Relaxed structures from a DFT study of Zr on Mo's site at the 1/2⟨111⟩ edge dislocation in Mo (Im-3m)

They can include metastable forms and reference structures, such as a clean host or a free molecule. Learned potentials proposed many of the starting structures, and made any amorphous part.

The defect in the dipole's cell (Mo608Zr), relaxed in PBEsol with the first 428 atoms held:
609
Lattice="39.4671 0 0 0.48 30.9928 -2.5555 0 0 7.6665" pbc="T T T"
Mo 0.737 15.525 -1.279
Mo 19.166 15.548 -1.276
Mo 3.352 15.666 -1.283
Mo 16.553 15.688 -1.271
Mo 5.978 15.79 -1.285
Mo 13.926 15.808 -1.269
Mo 8.623 15.868 -1.281
Mo 11.278 15.875 -1.274
Mo 3.249 20.169 -1.292
Mo 16.651 20.191 -1.264
Mo 5.921 20.255 -1.288
Mo 8.605 20.305 -1.281
Mo 11.294 20.31 -1.274
Mo 13.979 20.27 -1.267
Mo 19.516 24.539 -1.283
Mo 39.84 24.508 -1.276
Mo 3.116 24.606 -1.279
Mo 16.776 24.633 -1.279
Mo 5.853 24.684 -1.278
Mo 8.585 24.732 -1.278
Mo 11.314 24.739 -1.277
Mo 14.043 24.704 -1.277
Mo 22.545 28.731 -1.287
Mo 36.798 28.696 -1.271
Mo 39.632 28.833 -1.274
Mo 19.711 28.874 -1.284
Mo 2.982 28.958 -1.275
Mo 16.897 29.002 -1.282
Mo 5.782 29.067 -1.276
Mo 8.563 29.141 -1.276
Mo 14.105 29.103 -1.283
Mo 11.332 29.156 -1.281
Mo 7.921 9.15 -0.061
Mo 0.536 0.027 -0.001
Mo 17.433 0.123 -0.001
Mo 3.369 0.162 -0.002
Mo 6.193 0.287 -0.003
Mo 14.602 0.259 -0.001
Mo 8.998 0.365 -0.001
Mo 11.792 0.355 -0.001
Mo 26 4.092 0.002
Mo 28.751 4.053 -0.001
Mo 31.499 4.063 -0.003
Mo 34.255 4.121 -0.004
Mo 23.237 4.174 0.003
Mo 37.024 4.211 -0.005
Mo 0.342 4.321 -0.009
Mo 20.457 4.281 0.006
Mo 3.151 4.448 -0.015
Mo 17.654 4.41 0.012
Mo 6.005 4.602 -0.018
Mo 14.806 4.567 0.015
Mo 11.882 4.737 0
Mo 8.942 4.756 -0.001
Mo 26.061 8.509 -0.007
Mo 28.769 8.474 -0.003
Mo 31.477 8.481 0.001
Mo 34.185 8.527 0.005
Mo 23.36 8.578 -0.009
Mo 36.887 8.604 0.007
Mo 20.668 8.673 -0.008
Mo 39.581 8.703 0.005
Mo 2.783 8.817 0
Mo 17.996 8.785 -0.003
Mo 15.368 8.926 0.015
Mo 5.402 8.957 -0.021
Mo 10.372 9.237 0.008
Mo 20.845 13.179 -0.012
Mo 39.395 13.207 0.009
Mo 2.541 13.349 0.006
Mo 18.233 13.32 -0.008
Mo 5.145 13.5 0.004
Mo 15.631 13.474 -0.004
Mo 7.76 13.626 0.002
Mo 13.021 13.609 -0.001
Mo 10.391 13.67 0
Mo 2.426 17.883 -0.013
Mo 18.353 17.864 0.012
Mo 5.066 17.995 -0.012
Mo 15.719 17.981 0.014
Mo 7.724 18.072 -0.007
Mo 10.396 18.096 0.002
Mo 13.065 18.064 0.01
Mo 2.286 22.367 -0.008
Mo 15.813 22.448 0.007
Mo 18.508 22.36 0.006
Mo 4.986 22.452 -0.007
Mo 7.693 22.509 -0.004
Mo 10.401 22.529 0.001
Mo 13.109 22.507 0.004
Mo 21.483 26.634 -0.013
Mo 38.8 26.642 0.008
Mo 2.124 26.756 0.004
Mo 18.688 26.756 -0.007
Mo 4.898 26.854 0.002
Mo 7.657 26.924 0.001
Mo 10.407 26.95 0
Mo 13.156 26.926 -0.003
Mo 15.914 26.857 -0.004
Mo 30.145 30.628 -0.002
Mo 27.348 30.669 -0.003
Mo 32.944 30.681 0
Mo 24.531 30.783 -0.001
Mo 35.763 30.797 -0.001
Mo 21.696 30.924 -0.001
Mo 38.594 30.931 -0.001
Mo 12.836 9.119 0.058
Mo 4.847 6.682 1.25
Mo 7.726 6.818 1.226
Mo 30.587 1.847 1.276
Mo 25.041 1.926 1.281
Mo 27.819 1.855 1.279
Mo 33.362 1.905 1.274
Mo 22.242 2.038 1.281
Mo 36.157 2.006 1.274
Mo 38.969 2.127 1.272
Mo 19.421 2.17 1.283
Mo 2.33 2.26 1.269
Mo 16.58 2.319 1.285
Mo 5.179 2.408 1.269
Mo 8.033 2.543 1.271
Mo 13.721 2.477 1.281
Mo 10.875 2.571 1.279
Mo 25.12 6.316 1.276
Mo 27.85 6.268 1.276
Mo 30.578 6.262 1.276
Mo 33.309 6.298 1.277
Mo 22.385 6.396 1.278
Mo 36.044 6.367 1.277
Mo 19.643 6.496 1.283
Mo 38.785 6.46 1.275
Mo 2.066 6.567 1.267
Mo 16.886 6.612 1.296
Mo 14.068 6.742 1.31
Mo 11.056 6.852 1.3
Mo 22.534 10.842 1.262
Mo 38.594 10.906 1.29
Mo 1.764 11.03 1.288
Mo 19.887 10.957 1.265
Mo 17.268 11.093 1.27
Mo 4.369 11.178 1.281
Mo 14.681 11.264 1.281
Mo 6.945 11.353 1.271
Mo 12.107 11.42 1.286
Mo 9.524 11.462 1.274
Mo 1.608 15.573 1.275
Mo 17.425 15.642 1.284
Mo 4.225 15.71 1.271
Mo 6.857 15.822 1.271
Mo 14.804 15.772 1.287
Mo 9.509 15.879 1.276
Mo 12.163 15.86 1.284
Mo 1.477 20.097 1.264
Mo 4.138 20.201 1.263
Mo 14.872 20.248 1.29
Mo 17.538 20.157 1.291
Mo 6.814 20.276 1.27
Mo 9.502 20.311 1.276
Mo 12.19 20.302 1.284
Mo 1.288 24.542 1.279
Mo 4.029 24.635 1.277
Mo 17.689 24.604 1.276
Mo 6.765 24.704 1.276
Mo 9.495 24.739 1.278
Mo 12.223 24.732 1.278
Mo 14.953 24.684 1.278
Mo 23.495 28.68 1.269
Mo 37.745 28.743 1.284
Mo 20.653 28.828 1.27
Mo 1.106 28.876 1.282
Mo 3.917 28.997 1.28
Mo 17.833 28.961 1.272
Mo 6.712 29.097 1.28
Mo 12.255 29.145 1.275
Mo 15.033 29.074 1.272
Mo 9.486 29.154 1.278
Mo 37.95 4.246 2.55
Mo 1.275 4.361 2.545
Mo 4.096 4.495 2.539
Mo 6.971 4.659 2.537
Mo 26.964 8.493 2.55
Mo 21.564 8.639 2.547
Mo 24.26 8.552 2.547
Mo 6.254 9.014 2.521
Mo 8.748 9.203 2.507
Mo 19.102 13.271 2.546
Mo 3.303 17.923 2.542
Mo 5.95 18.025 2.544
Mo 3.185 22.398 2.547
Mo 5.887 22.475 2.549
Mo 19.617 26.718 2.547
Mo 1.48 0.072 2.554
Mo 18.378 0.075 2.554
Mo 4.312 0.206 2.554
Mo 15.544 0.216 2.554
Mo 7.13 0.321 2.553
Mo 12.727 0.331 2.556
Mo 9.93 0.373 2.554
Mo 24.16 4.143 2.558
Mo 26.917 4.074 2.557
Mo 29.666 4.051 2.554
Mo 32.417 4.078 2.552
Mo 35.176 4.148 2.552
Mo 21.386 4.243 2.561
Mo 18.592 4.365 2.566
Mo 15.761 4.51 2.57
Mo 12.871 4.684 2.567
Mo 9.923 4.78 2.555
Mo 29.671 8.472 2.554
Mo 32.38 8.492 2.558
Mo 35.087 8.55 2.561
Mo 37.787 8.635 2.562
Mo 1.008 8.739 2.56
Mo 18.882 8.746 2.551
Mo 3.665 8.86 2.552
Mo 16.235 8.876 2.562
Mo 13.665 9.045 2.599
Mo 11.18 9.222 2.593
Mo 0.801 13.253 2.564
Mo 3.409 13.399 2.561
Mo 16.498 13.422 2.551
Mo 6.015 13.547 2.559
Mo 13.892 13.569 2.553
Mo 8.635 13.652 2.557
Mo 11.269 13.661 2.556
Mo 16.6 17.945 2.569
Mo 13.952 18.041 2.567
Mo 8.614 18.086 2.55
Mo 11.287 18.092 2.56
Mo 16.712 22.421 2.562
Mo 8.596 22.52 2.553
Mo 11.304 22.526 2.557
Mo 14.012 22.491 2.56
Mo 39.732 26.682 2.562
Mo 3.05 26.791 2.558
Mo 16.837 26.826 2.55
Mo 5.819 26.882 2.557
Mo 8.574 26.938 2.556
Mo 11.323 26.948 2.554
Mo 14.074 26.907 2.552
Mo 28.282 30.645 2.554
Mo 31.076 30.636 2.555
Mo 25.472 30.74 2.554
Mo 33.881 30.716 2.556
Mo 36.706 30.841 2.555
Mo 22.642 30.876 2.555
Mo 39.539 30.976 2.555
Mo 28.742 1.844 3.833
Mo 25.969 1.896 3.836
Mo 31.511 1.86 3.83
Mo 34.292 1.935 3.829
Mo 23.177 1.997 3.836
Mo 37.092 2.045 3.829
Mo 20.364 2.124 3.837
Mo 0.443 2.17 3.827
Mo 3.277 2.308 3.824
Mo 17.53 2.267 3.84
Mo 14.674 2.425 3.839
Mo 6.132 2.458 3.825
Mo 8.98 2.568 3.826
Mo 11.822 2.555 3.837
Mo 26.031 6.296 3.831
Mo 28.759 6.262 3.831
Mo 31.488 6.269 3.831
Mo 34.22 6.318 3.832
Mo 23.297 6.366 3.832
Mo 36.957 6.397 3.832
Mo 0.233 6.494 3.828
Mo 20.558 6.461 3.835
Mo 2.987 6.605 3.816
Mo 17.809 6.572 3.845
Mo 5.788 6.724 3.801
Mo 8.73 6.847 3.791
Mo 36.823 10.834 3.845
Mo 20.767 10.916 3.819
Mo 39.476 10.945 3.845
Mo 18.138 11.045 3.824
Mo 2.636 11.076 3.842
Mo 5.231 11.236 3.833
Mo 15.54 11.203 3.832
Mo 7.805 11.399 3.826
Mo 12.967 11.376 3.841
Mo 10.387 11.468 3.835
Mo 2.48 15.62 3.828
Mo 18.296 15.595 3.837
Mo 15.679 15.732 3.841
Mo 5.101 15.752 3.825
Mo 7.739 15.848 3.828
Mo 13.045 15.837 3.841
Mo 10.394 15.881 3.835
Mo 2.362 20.134 3.819
Mo 18.423 20.121 3.846
Mo 5.028 20.23 3.821
Mo 15.762 20.221 3.846
Mo 7.709 20.293 3.827
Mo 10.398 20.313 3.834
Mo 13.085 20.288 3.841
Mo 2.202 24.575 3.833
Mo 18.602 24.572 3.83
Mo 4.942 24.661 3.832
Mo 7.675 24.72 3.832
Mo 10.405 24.741 3.833
Mo 13.133 24.72 3.833
Mo 15.864 24.66 3.832
Mo 35.848 28.646 3.84
Mo 21.598 28.781 3.825
Mo 38.689 28.789 3.839
Mo 2.045 28.918 3.836
Mo 18.771 28.919 3.827
Mo 4.851 29.034 3.835
Mo 15.964 29.04 3.828
Mo 7.638 29.122 3.835
Mo 13.179 29.128 3.829
Mo 10.409 29.159 3.832
Mo 15.018 6.695 3.86
Mo 12.106 6.833 3.881
Mo 19.324 0.027 5.11
Mo 2.425 0.117 5.11
Mo 5.254 0.248 5.109
Mo 16.488 0.17 5.109
Mo 8.065 0.348 5.109
Mo 13.663 0.298 5.111
Mo 10.86 0.369 5.109
Mo 25.081 4.116 5.113
Mo 27.834 4.061 5.111
Mo 30.582 4.054 5.108
Mo 33.335 4.097 5.107
Mo 22.313 4.207 5.115
Mo 36.099 4.179 5.106
Mo 19.526 4.322 5.119
Mo 38.878 4.283 5.103
Mo 2.211 4.403 5.099
Mo 5.047 4.546 5.093
Mo 16.71 4.458 5.126
Mo 13.843 4.626 5.127
Mo 7.948 4.712 5.099
Mo 10.895 4.772 5.108
Mo 25.16 8.528 5.103
Mo 27.866 8.482 5.106
Mo 30.574 8.474 5.11
Mo 33.283 8.508 5.114
Mo 22.462 8.607 5.102
Mo 35.988 8.576 5.117
Mo 19.774 8.708 5.104
Mo 38.685 8.668 5.117
Mo 1.898 8.776 5.114
Mo 17.114 8.829 5.112
Mo 4.54 8.907 5.101
Mo 14.512 8.981 5.139
Mo 7.095 9.082 5.061
Mo 9.574 9.234 5.087
Mo 19.972 13.224 5.099
Mo 38.521 13.163 5.121
Mo 1.672 13.3 5.119
Mo 4.277 13.45 5.115
Mo 17.365 13.37 5.104
Mo 14.762 13.523 5.107
Mo 6.886 13.59 5.114
Mo 12.146 13.64 5.111
Mo 9.513 13.667 5.112
Mo 1.55 17.84 5.099
Mo 17.478 17.906 5.124
Mo 4.184 17.96 5.098
Mo 14.837 18.013 5.123
Mo 6.836 18.051 5.101
Mo 9.504 18.094 5.109
Mo 12.177 18.081 5.118
Mo 1.388 22.334 5.103
Mo 4.085 22.426 5.103
Mo 17.611 22.392 5.118
Mo 6.79 22.494 5.105
Mo 9.499 22.527 5.11
Mo 12.207 22.519 5.113
Mo 14.913 22.471 5.117
Mo 1.196 26.72 5.116
Mo 20.548 26.677 5.101
Mo 3.974 26.824 5.113
Mo 17.761 26.792 5.105
Mo 6.739 26.905 5.112
Mo 9.491 26.947 5.111
Mo 12.239 26.94 5.108
Mo 14.993 26.884 5.107
Mo 29.214 30.631 5.111
Mo 26.411 30.701 5.109
Mo 32.009 30.654 5.112
Mo 23.587 30.829 5.11
Mo 34.821 30.755 5.111
Mo 37.65 30.886 5.111
Mo 20.75 30.972 5.11
Mo 12.011 9.179 5.168
Mo 6.746 6.771 6.35
Mo 29.665 1.842 6.388
Mo 26.895 1.872 6.391
Mo 32.435 1.88 6.385
Mo 24.11 1.959 6.391
Mo 35.223 1.969 6.385
Mo 21.304 2.08 6.392
Mo 38.03 2.085 6.383
Mo 1.385 2.214 6.382
Mo 18.477 2.218 6.394
Mo 4.227 2.357 6.38
Mo 15.628 2.372 6.396
Mo 7.084 2.505 6.384
Mo 12.77 2.521 6.391
Mo 9.927 2.575 6.386
Mo 24.209 6.34 6.387
Mo 26.94 6.28 6.386
Mo 29.668 6.26 6.387
Mo 32.398 6.281 6.387
Mo 35.132 6.341 6.387
Mo 21.472 6.427 6.389
Mo 37.871 6.428 6.387
Mo 1.149 6.53 6.381
Mo 18.727 6.533 6.397
Mo 3.913 6.644 6.367
Mo 15.956 6.653 6.412
Mo 13.098 6.794 6.433
Mo 9.837 6.851 6.375
Mo 21.649 10.878 6.373
Mo 37.71 10.868 6.401
Mo 0.888 10.987 6.401
Mo 19.011 11 6.377
Mo 3.505 11.125 6.396
Mo 16.403 11.146 6.383
Mo 6.089 11.297 6.385
Mo 13.826 11.325 6.396
Mo 8.665 11.438 6.381
Mo 11.248 11.452 6.396
Zr 29.683 19.544 -1.282
Mo 27.058 19.628 -1.283
Mo 32.31 19.609 -1.278
Mo 24.527 19.793 -1.274
Mo 34.843 19.766 -1.284
Mo 37.443 19.927 -1.29
Mo 21.925 19.953 -1.268
Mo 0.595 20.057 -1.292
Mo 19.305 20.082 -1.265
Mo 27.965 24.184 -1.337
Mo 25.056 24.306 -1.306
Mo 22.263 24.426 -1.292
Mo 37.089 24.398 -1.263
Mo 28.252 28.448 -1.283
Mo 31.096 28.437 -1.273
Mo 33.946 28.548 -1.272
Mo 25.4 28.575 -1.285
Mo 31.361 24.175 -1.222
Mo 34.289 24.281 -1.249
Mo 28.785 12.904 -0.006
Mo 31.46 12.91 0.003
Mo 26.12 12.957 -0.013
Mo 34.125 12.972 0.008
Mo 23.471 13.052 -0.015
Mo 36.77 13.078 0.011
Mo 28.793 17.302 0.017
Mo 31.446 17.334 0
Mo 26.174 17.426 0.005
Mo 34.064 17.448 -0.006
Mo 23.571 17.575 0.004
Mo 36.665 17.604 -0.01
Mo 20.968 17.726 0.009
Mo 39.273 17.749 -0.011
Mo 28.892 21.836 -0.014
Mo 26.4 21.953 -0.043
Mo 33.824 21.995 0.031
Mo 23.833 22.122 -0.008
Mo 36.41 22.141 0
Mo 21.188 22.254 0.004
Mo 39.067 22.264 -0.007
Mo 30.155 26.23 -0.001
Mo 27.204 26.32 -0.014
Mo 33.112 26.35 0.018
Mo 24.312 26.49 -0.017
Mo 35.982 26.509 0.015
Mo 31.328 21.818 0.05
Mo 26.005 24.259 1.239
Mo 25.199 10.749 1.263
Mo 27.882 10.697 1.27
Mo 30.571 10.686 1.276
Mo 33.258 10.724 1.285
Mo 35.936 10.8 1.29
Mo 27.91 15.14 1.266
Mo 30.569 15.11 1.282
Mo 25.265 15.223 1.266
Mo 33.218 15.173 1.287
Mo 35.849 15.29 1.283
Mo 22.644 15.355 1.271
Mo 38.464 15.43 1.279
Mo 20.035 15.498 1.277
Mo 30.563 19.538 1.306
Mo 27.958 19.58 1.292
Mo 25.383 19.733 1.284
Mo 33.134 19.652 1.276
Mo 35.705 19.825 1.269
Mo 22.799 19.904 1.283
Mo 20.181 20.041 1.29
Mo 38.31 19.972 1.265
Mo 29.02 24.166 1.262
Mo 32.359 24.191 1.333
Mo 35.231 24.323 1.304
Mo 23.186 24.387 1.258
Mo 38.009 24.435 1.286
Mo 20.429 24.503 1.271
Mo 29.199 28.433 1.275
Mo 26.352 28.524 1.272
Mo 32.044 28.463 1.282
Mo 34.899 28.597 1.285
Mo 27.004 12.928 2.544
Mo 24.35 13.015 2.54
Mo 21.717 13.134 2.542
Mo 32.322 17.366 2.546
Mo 34.931 17.502 2.547
Mo 37.534 17.654 2.546
Mo 0.677 17.795 2.544
Mo 29.693 21.776 2.546
Mo 27.224 21.888 2.497
Mo 24.697 22.072 2.539
Mo 0.492 22.299 2.548
Mo 25.265 26.434 2.537
Mo 22.42 26.589 2.541
Mo 29.677 12.903 2.552
Mo 32.351 12.922 2.561
Mo 35.008 13.005 2.566
Mo 37.647 13.119 2.566
Mo 29.681 17.319 2.553
Mo 27.04 17.379 2.559
Mo 24.436 17.523 2.56
Mo 21.835 17.677 2.562
Mo 19.226 17.819 2.566
Mo 32.154 21.864 2.612
Mo 34.673 22.047 2.572
Mo 22.072 22.213 2.557
Mo 37.292 22.186 2.552
Mo 19.404 22.326 2.561
Mo 28.193 26.27 2.557
Mo 31.141 26.257 2.552
Mo 34.076 26.404 2.573
Mo 36.926 26.556 2.569
Mo 26.092 10.728 3.82
Mo 28.778 10.687 3.828
Mo 31.467 10.695 3.835
Mo 34.154 10.744 3.843
Mo 23.42 10.807 3.818
Mo 28.788 15.113 3.823
Mo 31.447 15.134 3.839
Mo 26.142 15.184 3.819
Mo 34.097 15.21 3.84
Mo 23.515 15.307 3.825
Mo 36.721 15.336 3.837
Mo 20.904 15.45 3.83
Mo 39.335 15.477 3.833
Mo 28.805 19.546 3.798
Mo 31.41 19.566 3.813
Mo 26.235 19.673 3.831
Mo 33.987 19.707 3.824
Mo 23.664 19.851 3.839
Mo 36.569 19.878 3.825
Mo 21.058 19.998 3.843
Mo 39.187 20.016 3.818
Mo 26.973 24.211 3.781
Mo 30.273 24.166 3.841
Mo 24.116 24.349 3.807
Mo 21.345 24.465 3.824
Mo 38.926 24.473 3.838
Mo 30.149 28.43 3.835
Mo 27.303 28.481 3.828
Mo 32.994 28.501 3.837
Mo 24.446 28.628 3.825
Mo 33.333 24.235 3.875
Mo 36.164 24.36 3.853
Mo 28.05 21.835 5.049
Mo 27.894 12.914 5.102
Mo 30.568 12.902 5.111
Mo 33.236 12.949 5.118
Mo 25.232 12.981 5.097
Mo 35.89 13.04 5.121
Mo 22.592 13.092 5.096
Mo 27.915 17.343 5.105
Mo 30.568 17.297 5.088
Mo 33.19 17.409 5.101
Mo 25.301 17.467 5.112
Mo 22.703 17.627 5.118
Mo 35.797 17.552 5.103
Mo 38.401 17.702 5.1
Mo 20.097 17.773 5.12
Mo 30.488 21.83 5.111
Mo 25.548 22.022 5.081
Mo 35.534 22.095 5.118
Mo 22.955 22.168 5.11
Mo 38.176 22.226 5.105
Mo 20.296 22.291 5.116
Mo 29.182 26.236 5.112
Mo 32.133 26.299 5.123
Mo 26.228 26.376 5.092
Mo 23.363 26.541 5.095
Mo 35.032 26.459 5.127
Mo 37.865 26.6 5.122
Mo 32.976 21.924 5.155
Mo 26.986 10.709 6.379
Mo 29.675 10.685 6.386
Mo 32.364 10.706 6.393
Mo 24.31 10.778 6.373
Mo 35.044 10.772 6.4
Mo 29.678 15.107 6.385
Mo 32.338 15.144 6.396
Mo 27.02 15.152 6.376
Mo 34.973 15.249 6.395
Mo 24.39 15.264 6.379
Mo 21.774 15.402 6.384
Mo 37.593 15.383 6.391
